Relaxed crystal structures

Li3SbO4 (C2/c), relaxed in r2SCAN:
{"group": "C2/c", "cell": {"a": 5.906, "b": 12.031, "c": 5.123, "beta": 124.42}, "sites": [["Li", "4e", 0, 0.2097, 0.25], ["Li", "4e", 0, 0.4255, 0.25], ["Li", "4e", 0, 0.6934, 0.25], ["Sb", "4e", 0, 0.928, 0.25], ["O", "8f", 0.2414, 0.819, 0.2535], ["O", "8f", 0.2265, 0.9486, 0.7215]]}

Li3SbO4 (Cmcm), relaxed in r2SCAN:
{"group": "Cmcm", "cell": {"a": 8.242, "b": 8.782, "c": 4.119}, "sites": [["Sb", "4c", 0, 0.1471, 0.25], ["Li", "4c", 0, 0.592, 0.25], ["Li", "8g", 0.2411, 0.3855, 0.25], ["O", "4c", 0, 0.8946, 0.25], ["O", "4c", 0, 0.3673, 0.25], ["O", "8g", 0.2298, 0.1261, 0.25]]}

Li3SbO4 (P-1), relaxed in r2SCAN:
{"group": "P-1", "cell": {"a": 5.338, "b": 5.093, "c": 5.808, "alpha": 107.16, "beta": 88.95, "gamma": 84.71}, "sites": [["Sb", "2i", 0.8655, 0.258, 0.197], ["Li", "2i", 0.4041, 0.2317, 0.4508], ["Li", "2i", 0.6299, 0.7273, 0.0618], ["Li", "2i", 0.8967, 0.2157, 0.6732], ["O", "1g", 0, 0.5, 0.5], ["O", "1c", 0, 0.5, 0], ["O", "2i", 0.2043, 0.0228, 0.1224], ["O", "2i", 0.5457, 0.4694, 0.2355], ["O", "2i", 0.7538, 0.0166, 0.3713]]}

Li3NO4 (Pmn21), relaxed in r2SCAN:
{"group": "Pmn2_1", "cell": {"a": 5.972, "b": 4.994, "c": 4.642}, "sites": [["Li", "4b", 0.2445, 0.317, 0.986], ["Li", "2a", 0.5, 0.8555, 0.9826], ["N", "2a", 0, 0.8153, 0.9961], ["O", "4b", 0.1892, 0.6883, 0.8941], ["O", "2a", 0, 0.0784, 0.9061], ["O", "2a", 0.5, 0.1961, 0.7909]]}
